Relaxed structures from a DFT study of these cases:
- an O vacancy with added H near the interface of amorphous Al2O3 on bixbyite In2O3(001)
- an O vacancy near the interface of amorphous Al2O3 on bixbyite In2O3(001)

They can include metastable forms and reference structures, such as a clean host or a free molecule. Learned potentials proposed many of the starting structures, and made any amorphous part.

A periodic cell (Al44HIn48O137, charge +3), relaxed in HSE06:
230
Lattice="10.1571 0 0 0 10.1571 0 0 0 26.5713" pbc="T T T"
O 6.453 3.987 0.191
O 1.979 4.517 0.275
O 3.884 9.501 0.369
In 2.711 7.785 0.91
In 0.091 5.001 0.989
In 0.232 9.835 1.041
In 7.895 2.698 1.08
In 7.603 7.771 1.105
In 5.314 0.59 1.219
In 2.725 2.796 1.23
In 5.353 5.435 1.246
O 9.33 1.243 2.086
O 1.2 6.423 2.137
O 6.32 9.107 2.128
O 4.207 4.067 2.291
O 4.015 6.815 2.344
O 8.793 4.146 2.449
O 1.73 9.164 2.421
O 6.801 6.358 2.513
O 9.079 8.668 2.464
O 3.694 1.341 2.571
O 6.521 1.74 2.624
O 1.448 3.605 2.735
In 7.84 0.131 3.274
In 2.656 5.262 3.273
In 9.984 2.678 3.608
In 0.497 7.769 3.596
In 5.528 7.793 3.624
In 4.943 2.663 3.736
In 2.678 0.143 3.961
In 7.851 5.249 3.978
O 8.742 1.283 4.846
O 1.328 1.672 4.793
O 6.485 3.702 4.775
O 9.144 6.818 4.787
O 4.037 8.723 4.838
O 6.808 9.226 4.846
O 1.759 6.344 4.881
O 3.707 4.128 5.003
O 9.218 4.039 5.246
O 6.362 6.498 5.205
O 1.275 9.107 5.22
O 4.096 1.343 5.317
In 2.608 2.716 6.104
In 5.314 4.952 6.09
In 7.81 7.817 6.142
In 0.124 0.498 6.153
In 7.79 2.702 6.167
In 0.161 5.593 6.176
In 2.662 7.771 6.185
In 5.265 9.982 6.187
O 6.376 1.358 7.195
O 1.303 4.086 7.205
O 4.076 6.274 7.186
O 9.204 9.136 7.177
O 1.695 1.334 7.529
O 6.692 4.138 7.53
O 8.73 6.362 7.537
O 9.106 1.752 7.618
O 1.327 6.864 7.638
O 6.444 8.748 7.592
O 3.695 9.117 7.717
O 3.852 3.435 8.048
In 7.795 0.169 8.399
In 2.587 5.345 8.48
H 3.331 2.862 8.625
In 4.976 7.612 8.555
In 0.453 2.752 8.726
In 9.931 7.789 8.75
In 5.718 2.658 8.791
In 2.53 0.168 9
In 7.768 5.257 9.067
O 9.1 3.7 9.85
O 6.406 6.809 9.829
O 3.999 1.427 9.935
O 3.63 6.601 9.943
O 1.419 8.765 9.896
O 8.768 9.217 9.922
O 6.839 1.294 9.977
O 1.719 4.154 9.988
O 1.217 1.396 10.304
O 6.365 4.069 10.296
O 9.196 6.457 10.321
In 7.811 2.753 11.318
In 0.099 4.883 11.326
In 5.228 5.607 11.309
In 7.711 7.803 11.285
In 0.102 10.039 11.329
In 5.254 0.693 11.449
In 2.632 2.652 11.398
In 2.502 7.697 11.399
O 4.085 4.038 12.123
O 6.18 9.162 12.11
O 9.163 1.392 12.378
O 1.15 6.417 12.432
O 8.722 4.16 12.639
O 6.751 6.404 12.599
O 9.05 8.798 12.618
O 1.686 9.223 12.6
O 6.449 1.882 12.69
O 1.309 3.655 12.729
O 3.966 6.855 12.67
O 3.626 1.319 12.835
In 7.653 0.135 13.464
In 2.682 5.241 13.45
In 0.307 7.781 13.857
In 4.907 2.718 13.959
In 9.967 2.743 13.956
In 5.444 7.7 13.989
In 7.822 5.305 14.179
In 2.515 0.076 14.319
O 3.742 4.165 14.812
O 6.961 8.905 14.823
O 8.86 6.974 14.868
O 4.141 9.054 14.958
O 1.042 1.479 15.081
O 6.684 3.552 15.115
O 8.649 1.121 15.19
O 5.809 1.194 15.194
O 6.043 6.08 15.24
O 9.295 4.159 15.328
O 2.223 6.287 15.316
O 0.997 9.05 15.311
Al 7.233 1.988 15.817
Al 7.975 8.076 15.964
Al 4.758 0.115 16.097
Al 10.102 0.201 16.091
O 3.325 1.158 16.204
Al 6.051 4.722 16.326
Al 3.066 4.851 16.332
O 1.565 3.855 16.409
Al 1.903 2.086 16.736
Al 0 4.707 16.75
Al 1.707 7.091 16.835
O 9.12 9.056 16.916
O 4.63 4.051 17.122
O 0.086 6.434 17.185
O 7.042 7.56 17.345
O 7.488 4.846 17.42
O 0.637 1.057 17.532
O 7.284 2.042 17.565
O 5.569 9.867 17.575
O 2.851 5.993 17.728
O 1.466 8.433 17.995
O 9.761 3.888 18.343
Al 7.606 6.305 18.42
Al 9.85 8.162 18.367
O 2.451 2.774 18.457
Al 8.001 3.419 18.468
Al 4.174 3.183 18.596
Al 5.852 8.268 18.589
Al 6.492 0.792 18.73
O 4.135 7.96 18.956
Al 0.769 0.711 19.287
Al 2.597 8.687 19.348
O 4.993 1.775 19.373
Al 1.112 3.581 19.385
O 6.215 6.572 19.403
O 8.913 6.962 19.446
Al 3.4 6.198 19.463
O 6.826 9.388 19.589
O 9.752 9.542 19.598
O 6.925 3.894 19.741
O 4.309 4.54 19.688
O 2.461 0.239 19.752
O 7.711 1.441 20.024
O 0.32 2.187 20.192
O 1.907 4.848 20.309
O 2.122 7.305 20.311
Al 5.962 5.301 20.618
Al 8.244 9.835 20.656
Al 3.944 0.998 20.785
Al 6.513 2.558 20.942
O 4.307 6.264 21.221
Al 8.587 6.785 21.263
O 3.117 2.462 21.524
Al 3.71 4.22 21.451
Al 9.303 2.267 21.603
O 5.551 1.222 21.74
O 7.332 5.676 21.742
Al 1.683 6.156 21.66
O 5.472 3.942 21.818
O 7.913 8.374 21.794
O 3.752 9.497 21.785
O 9.192 0.531 22.015
O 10.073 6.117 22.012
O 7.789 2.943 22.118
Al 4.008 7.721 22.204
O 0.18 3.389 22.538
O 2.537 4.661 22.745
Al 1.857 2.849 22.838
O 2.427 7.34 22.876
O 1.51 0.972 22.959
Al 6.961 4.237 23.094
Al 2.956 0.003 23.214
Al 6.957 8.311 23.333
Al 0.028 0.073 23.398
Al 9.981 4.961 23.409
Al 5.745 1.197 23.485
O 5.242 7.735 23.494
O 0.147 8.572 23.962
O 6.914 10.031 23.981
O 4.126 0.931 24.14
O 6.188 2.732 24.185
O 8.455 4.691 24.174
O 6.144 5.388 24.191
O 7.97 7.413 24.438
Al 1.786 7.708 24.54
O 1.699 3.131 24.624
O 0.884 5.869 24.582
O 2.518 9.358 24.671
O 9.516 1.048 24.787
Al 4.855 6.375 24.894
Al 2.352 4.848 25.138
Al 7.523 5.84 25.227
O 4.134 4.612 25.344
Al 7.945 0.354 25.364
Al 9.477 7.797 25.388
O 3.168 6.841 25.476
Al 0.492 2.243 25.572
Al 5.285 3.285 25.579
Al 3.243 0.485 25.752
O 6.053 6.739 26.303
O 0.895 8.089 26.349
O 8.634 9.158 26.316
O 6.979 1.159 26.533
O 4.233 2.022 26.453
O 8.812 6.359 26.533
O 1.606 1.175 26.557
O 9.617 3.227 26.555

A periodic cell (Al44HIn48O137, charge +3), relaxed in HSE06:
230
Lattice="10.1571 0 0 0 10.1571 0 0 0 26.5713" pbc="T T T"
O 6.473 4.006 0.165
O 1.977 4.526 0.271
O 3.886 9.498 0.362
In 2.706 7.788 0.931
In 0.098 4.981 1.041
In 7.892 2.701 1.093
In 7.619 7.769 1.13
In 0.235 9.844 1.058
In 5.313 0.583 1.23
In 2.727 2.801 1.222
In 5.367 5.442 1.25
O 9.329 1.246 2.093
O 1.209 6.438 2.138
O 6.323 9.102 2.139
O 4.212 4.059 2.238
O 4.022 6.814 2.342
O 1.732 9.175 2.428
O 8.767 4.141 2.468
O 6.806 6.355 2.525
O 9.088 8.672 2.473
O 3.688 1.349 2.557
O 6.52 1.739 2.623
O 1.41 3.632 2.686
In 7.837 0.129 3.287
In 2.666 5.258 3.274
In 9.993 2.682 3.627
In 0.503 7.771 3.617
In 5.532 7.77 3.649
In 4.934 2.681 3.728
In 2.682 0.165 3.972
In 7.814 5.228 4.021
O 1.354 1.705 4.805
O 6.454 3.683 4.817
O 9.136 6.812 4.792
O 4.042 8.736 4.826
O 8.749 1.274 4.853
O 3.675 4.152 4.903
O 1.759 6.363 4.877
O 6.814 9.204 4.858
O 9.219 4.033 5.247
O 6.342 6.445 5.235
O 1.289 9.113 5.23
O 4.112 1.341 5.299
In 0.141 0.505 6.147
In 2.685 2.736 6.154
In 7.792 2.692 6.173
In 5.236 4.896 6.181
In 0.183 5.589 6.16
In 2.695 7.776 6.192
In 7.787 7.783 6.156
In 5.264 9.977 6.185
O 6.361 1.351 7.196
O 1.286 4.08 7.196
O 4.124 6.424 7.191
O 9.208 9.136 7.172
O 1.675 1.332 7.51
O 6.802 4.112 7.54
O 8.769 6.369 7.542
O 9.1 1.734 7.636
O 1.386 6.831 7.641
O 6.455 8.744 7.618
O 4.024 3.667 7.682
O 3.715 9.186 7.726
In 7.777 0.165 8.374
In 2.704 5.256 8.403
In 5.585 2.705 8.698
In 0.478 2.752 8.685
In 4.966 7.705 8.667
In 10.001 7.8 8.671
In 2.566 0.235 8.977
In 7.811 5.201 9.017
O 6.484 6.776 9.841
O 3.953 1.642 9.862
O 9.125 3.666 9.867
O 1.429 8.801 9.867
O 8.758 9.186 9.927
O 6.783 1.276 9.96
O 1.737 4.164 9.972
O 3.67 6.472 9.971
O 1.221 1.407 10.306
O 6.369 4.028 10.306
O 9.316 6.412 10.269
O 4.662 8.968 10.832
In 7.913 7.633 11.202
In 5.154 0.786 11.308
In 2.648 2.722 11.31
In 7.805 2.707 11.267
In 0.154 4.856 11.29
In 5.259 5.578 11.276
In 2.567 7.744 11.319
In 0.122 10.045 11.271
H 4.996 8.313 11.457
O 4.153 4.019 12.174
O 9.212 1.418 12.394
O 1.191 6.434 12.408
O 8.688 4.174 12.605
O 6.72 6.57 12.599
O 8.988 8.823 12.584
O 1.647 9.207 12.593
O 6.467 1.628 12.665
O 1.342 3.682 12.721
O 4.002 6.882 12.693
O 3.61 1.334 12.808
In 2.703 5.26 13.438
In 7.808 0.189 13.537
In 0.344 7.795 13.816
In 4.883 2.689 13.944
In 10.005 2.8 13.932
In 7.839 5.324 14.151
In 5.312 7.578 14.202
In 2.481 0.109 14.281
O 6.925 8.877 14.695
O 3.757 4.179 14.813
O 8.868 7.007 14.819
O 4.1 9.068 14.985
O 1.018 1.508 15.077
O 6.686 3.523 15.072
O 8.639 1.121 15.244
O 5.784 1.192 15.208
O 9.29 4.184 15.302
O 6.073 6.014 15.261
O 2.281 6.319 15.32
O 0.969 9.092 15.274
Al 7.205 1.98 15.832
Al 7.965 8.098 15.913
Al 4.712 0.141 16.116
Al 10.106 0.21 16.102
O 3.293 1.182 16.179
Al 6.066 4.648 16.336
Al 3.071 4.84 16.333
O 1.552 3.87 16.381
Al 1.881 2.106 16.735
Al 10.14 4.702 16.746
Al 1.711 7.064 16.852
O 9.101 9.062 16.89
O 4.63 4.019 17.124
O 0.079 6.426 17.152
O 7.021 7.564 17.286
O 7.501 4.828 17.408
O 0.63 1.063 17.534
O 7.254 2.054 17.567
O 5.559 9.868 17.56
O 2.848 5.969 17.733
O 1.454 8.427 17.978
O 9.756 3.878 18.332
O 2.433 2.789 18.442
Al 7.603 6.314 18.378
Al 9.836 8.182 18.356
Al 8 3.403 18.49
Al 4.159 3.176 18.609
Al 5.839 8.264 18.577
Al 6.47 0.793 18.735
O 4.12 7.961 18.926
Al 0.764 0.723 19.295
Al 2.589 8.691 19.34
O 4.966 1.757 19.36
Al 1.104 3.595 19.388
O 6.209 6.57 19.358
O 8.9 6.977 19.413
Al 3.37 6.186 19.477
O 6.822 9.384 19.571
O 9.74 9.556 19.581
O 2.45 0.243 19.74
O 6.906 3.898 19.732
O 4.298 4.535 19.693
O 7.696 1.45 20.003
O 0.313 2.2 20.191
O 1.891 4.881 20.274
O 2.112 7.319 20.307
Al 5.962 5.319 20.607
Al 8.236 9.846 20.654
Al 3.946 0.997 20.793
Al 6.522 2.571 20.952
O 4.317 6.284 21.201
Al 8.589 6.799 21.251
O 3.12 2.469 21.516
Al 3.731 4.216 21.46
Al 9.323 2.28 21.626
O 5.56 1.232 21.735
O 7.334 5.69 21.715
Al 1.683 6.167 21.665
O 5.484 3.954 21.816
O 7.912 8.385 21.783
O 3.75 9.508 21.773
O 9.195 0.54 22.005
O 10.071 6.127 21.999
O 7.803 2.959 22.109
Al 4.014 7.731 22.207
O 0.192 3.411 22.532
O 2.539 4.675 22.709
Al 1.864 2.863 22.843
O 1.508 0.983 22.947
O 2.431 7.354 22.869
Al 6.967 4.245 23.102
Al 2.952 0.009 23.211
Al 6.965 8.315 23.339
Al 0.027 0.08 23.403
Al 9.982 4.979 23.412
Al 5.749 1.2 23.487
O 5.249 7.75 23.486
O 0.145 8.581 23.96
O 6.924 10.039 23.977
O 4.126 0.938 24.125
O 6.19 2.742 24.172
O 8.457 4.699 24.17
O 6.153 5.409 24.175
O 7.979 7.413 24.436
Al 1.787 7.715 24.545
O 1.699 3.151 24.619
O 0.895 5.883 24.562
O 2.522 9.365 24.664
O 9.515 1.065 24.778
Al 4.859 6.373 24.898
Al 2.357 4.873 25.155
Al 7.522 5.842 25.243
O 4.139 4.609 25.319
Al 7.95 0.362 25.372
Al 9.479 7.803 25.399
O 3.168 6.835 25.466
Al 0.494 2.258 25.576
Al 5.29 3.284 25.581
Al 3.247 0.489 25.753
O 6.057 6.742 26.298
O 0.905 8.096 26.34
O 8.64 9.167 26.321
O 4.238 2.019 26.44
O 1.609 1.181 26.545
O 6.971 1.17 26.526
O 8.818 6.364 26.539
O 9.614 3.233 26.561

A periodic cell (Al44HIn48O137, charge +2, net moment 1 μB), relaxed in HSE06:
230
Lattice="10.1571 0 0 0 10.1571 0 0 0 26.5713" pbc="T T T"
O 6.452 3.998 0.172
O 1.961 4.517 0.264
O 3.876 9.497 0.359
In 2.699 7.782 0.924
In 0.086 4.975 1.042
In 0.225 9.838 1.048
In 7.881 2.697 1.092
In 7.605 7.764 1.124
In 5.304 0.581 1.226
In 2.714 2.797 1.221
In 5.349 5.44 1.247
O 9.324 1.241 2.09
O 1.201 6.426 2.142
O 6.312 9.097 2.131
O 4.196 4.058 2.245
O 4.008 6.808 2.34
O 1.724 9.166 2.415
O 3.676 1.346 2.548
O 8.756 4.135 2.467
O 6.792 6.349 2.524
O 9.079 8.666 2.465
O 6.51 1.736 2.621
O 1.398 3.623 2.692
In 7.835 0.129 3.282
In 2.654 5.248 3.291
In 9.982 2.673 3.638
In 0.492 7.764 3.611
In 5.524 7.762 3.648
In 4.925 2.681 3.726
In 2.674 0.15 3.958
In 7.794 5.22 4.019
O 1.348 1.684 4.809
O 6.446 3.675 4.814
O 9.122 6.805 4.779
O 4.032 8.724 4.817
O 6.813 9.194 4.832
O 8.745 1.271 4.854
O 3.664 4.143 4.925
O 1.744 6.35 4.889
O 9.197 4.033 5.24
O 6.325 6.443 5.247
O 1.274 9.105 5.209
O 4.111 1.327 5.269
In 7.802 7.791 6.15
In 0.142 0.495 6.17
In 2.685 2.682 6.163
In 7.785 2.694 6.193
In 5.245 4.873 6.201
In 0.141 5.587 6.171
In 2.663 7.783 6.194
In 5.281 9.991 6.155
O 6.358 1.357 7.184
O 1.236 4.022 7.161
O 4.105 6.406 7.236
O 9.217 9.121 7.176
O 1.696 1.292 7.546
O 8.736 6.368 7.548
O 9.115 1.735 7.625
O 6.789 4.114 7.555
O 1.346 6.811 7.636
O 6.478 8.771 7.57
O 4.015 3.612 7.678
O 3.697 9.173 7.669
In 2.642 5.181 8.269
In 7.792 0.187 8.392
In 4.991 7.759 8.585
In 0.475 2.717 8.733
In 9.958 7.779 8.744
In 5.584 2.681 8.754
In 2.592 0.193 9.043
In 7.772 5.236 9.064
O 6.807 1.306 9.943
O 4.01 1.543 9.947
O 9.132 3.688 9.862
O 6.307 6.821 9.861
O 1.421 8.759 9.902
O 8.762 9.214 9.92
O 1.747 4.164 9.982
O 3.443 6.147 10.123
O 1.223 1.385 10.326
O 6.374 4.065 10.294
O 9.154 6.449 10.318
H 2.897 5.418 10.498
In 7.802 2.732 11.287
In 0.106 4.894 11.314
In 7.718 7.818 11.277
In 0.096 10.032 11.32
In 5.242 0.634 11.401
In 2.65 2.649 11.374
In 5.321 5.561 11.378
In 2.615 7.839 11.416
O 4.096 4.039 12.151
O 6.226 9.16 12.159
O 9.162 1.391 12.377
O 1.212 6.454 12.369
O 8.732 4.146 12.635
O 6.813 6.407 12.617
O 9.066 8.794 12.627
O 6.43 1.862 12.661
O 1.325 3.665 12.725
O 4.026 6.88 12.667
O 1.651 9.247 12.664
O 3.623 1.315 12.845
In 2.696 5.263 13.428
In 7.661 0.146 13.456
In 0.347 7.777 13.838
In 4.907 2.725 13.93
In 9.978 2.74 13.939
In 5.486 7.731 13.986
In 7.862 5.308 14.185
In 2.54 0.082 14.331
O 3.778 4.218 14.809
O 6.98 8.934 14.849
O 8.89 6.991 14.866
O 4.156 9.056 14.982
O 1.042 1.443 15.081
O 6.7 3.563 15.106
O 8.662 1.127 15.194
O 5.809 1.217 15.2
O 6.078 6.106 15.237
O 9.329 4.171 15.327
O 2.175 6.298 15.265
O 1.071 8.958 15.405
Al 7.244 1.997 15.811
Al 7.994 8.082 15.966
Al 4.771 0.132 16.103
Al 10.129 0.186 16.105
O 3.332 1.17 16.217
Al 6.044 4.735 16.3
Al 3.059 4.901 16.312
O 1.584 3.868 16.404
Al 1.911 2.098 16.74
Al 0.032 4.75 16.74
Al 1.685 7.224 16.737
O 9.13 9.066 16.924
O 4.626 4.08 17.118
O 0.1 6.481 17.182
O 7.051 7.584 17.35
O 7.48 4.867 17.407
O 0.642 1.072 17.535
O 7.295 2.057 17.564
O 5.574 9.889 17.584
O 2.847 6.082 17.666
O 1.464 8.478 18.017
O 9.765 3.918 18.326
Al 8.003 3.451 18.446
Al 7.601 6.319 18.415
Al 9.861 8.156 18.374
O 2.453 2.785 18.456
Al 4.175 3.202 18.582
Al 5.854 8.286 18.592
Al 6.502 0.81 18.732
O 4.138 7.984 18.968
Al 0.766 0.713 19.285
O 5.001 1.802 19.374
Al 1.105 3.591 19.371
Al 3.369 6.216 19.427
O 6.215 6.592 19.403
O 8.91 6.963 19.448
Al 2.601 8.709 19.358
O 6.825 9.404 19.596
O 9.746 9.547 19.605
O 6.929 3.91 19.73
O 4.298 4.565 19.667
O 2.462 0.262 19.759
O 7.714 1.451 20.034
O 0.31 2.197 20.176
O 1.897 4.877 20.267
O 2.115 7.323 20.308
Al 5.953 5.319 20.609
Al 8.242 9.841 20.662
Al 3.94 1.017 20.783
Al 6.503 2.574 20.932
O 4.296 6.27 21.215
Al 8.58 6.791 21.262
Al 3.703 4.244 21.432
O 3.109 2.483 21.512
Al 9.285 2.273 21.583
O 5.544 1.235 21.736
O 7.322 5.685 21.738
Al 1.678 6.168 21.651
O 5.462 3.954 21.8
O 7.909 8.379 21.797
O 3.748 9.505 21.778
O 9.188 0.541 22.015
O 10.067 6.123 22.003
O 7.776 2.954 22.112
Al 4.001 7.727 22.199
O 0.166 3.398 22.513
O 2.513 4.678 22.708
Al 1.843 2.863 22.822
O 2.419 7.354 22.87
O 1.506 0.982 22.95
Al 6.955 4.246 23.091
Al 2.949 0.007 23.208
Al 6.953 8.311 23.338
Al 0.023 0.085 23.401
Al 9.978 4.966 23.403
Al 5.741 1.202 23.481
O 5.237 7.74 23.488
O 0.135 8.583 23.962
O 6.911 10.035 23.979
O 4.122 0.932 24.13
O 6.178 2.74 24.175
O 8.451 4.696 24.169
O 6.141 5.396 24.186
O 7.965 7.41 24.44
Al 1.777 7.715 24.54
O 1.673 3.154 24.605
O 0.877 5.884 24.567
O 2.51 9.365 24.663
O 9.507 1.059 24.784
Al 4.847 6.373 24.892
Al 2.338 4.867 25.143
Al 7.516 5.836 25.238
O 4.12 4.609 25.316
Al 7.94 0.357 25.369
Al 9.471 7.796 25.395
O 3.158 6.838 25.468
Al 0.481 2.258 25.57
Al 5.275 3.287 25.575
Al 3.239 0.488 25.749
O 6.043 6.739 26.299
O 0.893 8.092 26.342
O 8.629 9.161 26.317
O 4.227 2.021 26.439
O 1.6 1.183 26.54
O 6.966 1.163 26.528
O 8.806 6.358 26.54
O 9.601 3.229 26.56

A periodic cell (Al44In48O138), relaxed in r2SCAN:
230
Lattice="10.1571 0 0 0 10.1571 0 0 0 26.5713" pbc="T T T"
O 6.475 4.027 0.121
O 1.958 4.512 0.249
O 3.877 9.47 0.335
In 2.678 7.758 0.929
In 0.206 9.821 1.043
In 7.865 2.692 1.093
In 0.085 4.966 1.061
In 7.591 7.75 1.127
In 5.283 0.576 1.234
In 2.702 2.797 1.231
In 5.338 5.429 1.258
O 9.298 1.233 2.06
O 1.201 6.43 2.128
O 6.3 9.095 2.116
O 4.194 4.04 2.26
O 4.003 6.793 2.33
O 1.716 9.152 2.38
O 3.656 1.343 2.514
O 8.73 4.135 2.457
O 6.789 6.336 2.516
O 9.069 8.652 2.45
O 6.498 1.745 2.61
O 1.373 3.642 2.688
In 7.813 0.113 3.3
In 2.659 5.25 3.327
In 9.944 2.668 3.633
In 0.475 7.751 3.63
In 5.521 7.761 3.662
In 4.918 2.666 3.771
In 2.671 0.122 3.94
In 7.79 5.216 4.046
O 1.297 1.645 4.737
O 8.719 1.266 4.839
O 6.435 3.686 4.829
O 9.103 6.8 4.783
O 4.006 8.715 4.756
O 6.79 9.184 4.836
O 1.728 6.354 4.878
O 3.665 4.14 4.973
O 4.07 1.292 5.209
O 9.218 4.018 5.238
O 6.33 6.437 5.224
O 1.244 9.097 5.178
In 2.543 2.672 6.082
In 0.106 0.463 6.185
In 7.777 2.685 6.219
In 0.148 5.584 6.205
In 2.67 7.808 6.2
In 7.763 7.769 6.197
In 5.236 9.985 6.2
In 5.241 4.941 6.256
O 6.396 1.313 7.181
O 1.302 4.077 7.208
O 4.09 6.511 7.167
O 9.181 9.096 7.17
O 1.618 1.235 7.519
O 8.736 6.34 7.549
O 9.105 1.732 7.629
O 6.804 4.077 7.56
O 1.306 6.881 7.621
O 6.429 8.732 7.599
O 3.672 9.239 7.607
O 3.902 2.737 7.676
O 4.186 4.139 8.067
In 7.78 0.14 8.407
In 2.548 5.403 8.521
In 0.492 2.715 8.741
In 4.9 7.78 8.71
In 9.945 7.796 8.779
In 5.692 2.601 8.858
In 2.644 0.24 9.063
In 7.783 5.214 9.092
O 6.427 6.801 9.832
O 9.124 3.653 9.882
O 1.381 8.8 9.89
O 8.748 9.196 9.947
O 6.851 1.213 10.001
O 4.047 1.609 10.039
O 1.706 4.151 10.007
O 3.643 6.512 9.986
O 1.239 1.402 10.343
O 6.404 4.033 10.341
O 9.209 6.426 10.33
In 7.808 2.69 11.323
In 0.143 4.883 11.329
In 5.258 5.597 11.278
In 7.744 7.761 11.291
In 0.124 10.015 11.315
In 5.162 0.455 11.412
In 2.683 2.678 11.37
In 2.727 7.918 11.36
O 4.142 4.037 12.167
O 6.271 9.073 12.246
O 1.257 6.465 12.335
O 9.196 1.366 12.413
O 6.81 6.341 12.616
O 9.091 8.764 12.647
O 6.416 1.771 12.658
O 8.767 4.112 12.665
O 4.047 6.878 12.702
O 1.657 9.233 12.701
O 1.364 3.659 12.774
O 3.602 1.321 12.912
In 7.683 0.113 13.45
In 2.737 5.284 13.383
In 0.398 7.741 13.817
In 4.928 2.741 13.88
In 10.005 2.733 13.951
In 5.514 7.727 13.971
In 7.877 5.306 14.171
In 2.559 0.072 14.335
O 3.831 4.271 14.819
O 8.918 6.987 14.892
O 6.977 8.957 14.907
O 4.153 9.027 15.038
O 1.057 1.419 15.123
O 6.722 3.561 15.099
O 8.677 1.113 15.225
O 5.789 1.237 15.236
O 6.116 6.139 15.279
O 2.124 6.291 15.252
O 9.343 4.168 15.363
O 1.1 8.903 15.472
Al 7.248 1.988 15.805
Al 8.001 8.072 15.974
Al 4.773 0.127 16.121
Al 10.128 0.176 16.123
O 3.336 1.15 16.31
Al 6.031 4.728 16.273
Al 3.058 4.935 16.29
O 1.608 3.872 16.438
Al 0.063 4.778 16.745
Al 1.678 7.319 16.673
Al 1.911 2.088 16.758
O 9.133 9.059 16.954
O 4.631 4.08 17.13
O 0.123 6.509 17.222
O 7.466 4.865 17.407
O 7.062 7.595 17.377
O 0.62 1.079 17.562
O 7.309 2.051 17.572
O 2.87 6.132 17.642
O 5.582 9.884 17.606
O 1.468 8.508 18.04
O 9.77 3.935 18.34
Al 8.006 3.463 18.427
Al 7.588 6.309 18.416
Al 9.872 8.12 18.38
O 2.45 2.77 18.492
Al 4.171 3.192 18.569
Al 5.859 8.29 18.594
Al 6.521 0.802 18.731
O 4.147 8 19.003
Al 0.755 0.692 19.294
O 5.017 1.808 19.391
Al 1.095 3.576 19.379
Al 3.39 6.231 19.398
O 6.201 6.58 19.41
Al 2.598 8.712 19.372
O 8.899 6.938 19.464
O 6.822 9.395 19.619
O 9.746 9.517 19.636
O 6.932 3.899 19.732
O 4.286 4.562 19.662
O 2.458 0.264 19.781
O 7.724 1.436 20.051
O 0.301 2.179 20.188
O 1.884 4.847 20.302
O 2.107 7.304 20.3
Al 5.941 5.3 20.605
Al 8.238 9.82 20.675
Al 3.935 1.009 20.779
Al 6.487 2.555 20.921
O 4.291 6.258 21.224
Al 8.565 6.771 21.265
Al 3.679 4.24 21.426
O 3.102 2.471 21.52
Al 9.259 2.257 21.572
Al 1.659 6.158 21.646
O 5.538 1.211 21.739
O 7.306 5.666 21.745
O 5.442 3.934 21.793
O 7.899 8.358 21.809
O 3.741 9.486 21.777
O 9.165 0.528 22.031
O 10.05 6.106 22.009
O 7.755 2.939 22.113
Al 3.99 7.714 22.201
O 0.148 3.38 22.515
O 2.508 4.669 22.733
Al 1.829 2.845 22.82
O 1.491 0.963 22.939
O 2.397 7.347 22.865
Al 6.931 4.227 23.087
Al 2.934 10.146 23.202
Al 6.942 8.283 23.346
Al 0.008 0.068 23.404
Al 9.947 4.944 23.407
Al 5.732 1.178 23.482
O 5.218 7.734 23.497
O 0.105 8.56 23.948
O 6.902 10.012 23.979
O 4.11 0.912 24.124
O 6.162 2.724 24.165
O 8.425 4.658 24.175
O 6.117 5.383 24.171
O 7.945 7.36 24.437
Al 1.751 7.702 24.54
O 1.668 3.128 24.602
O 0.847 5.864 24.564
O 2.483 9.353 24.659
O 9.496 1.046 24.786
Al 4.829 6.359 24.89
Al 2.328 4.854 25.124
O 4.109 4.59 25.313
Al 7.483 5.782 25.265
Al 7.927 0.344 25.37
O 3.135 6.817 25.444
Al 9.446 7.757 25.387
Al 0.472 2.244 25.575
Al 5.266 3.274 25.57
Al 3.226 0.475 25.748
O 6.018 6.731 26.29
O 0.873 8.061 26.316
O 8.608 9.137 26.298
O 4.219 2.015 26.425
O 1.593 1.165 26.53
O 6.941 1.169 26.506
O 9.592 3.226 26.549
O 8.788 6.33 26.541
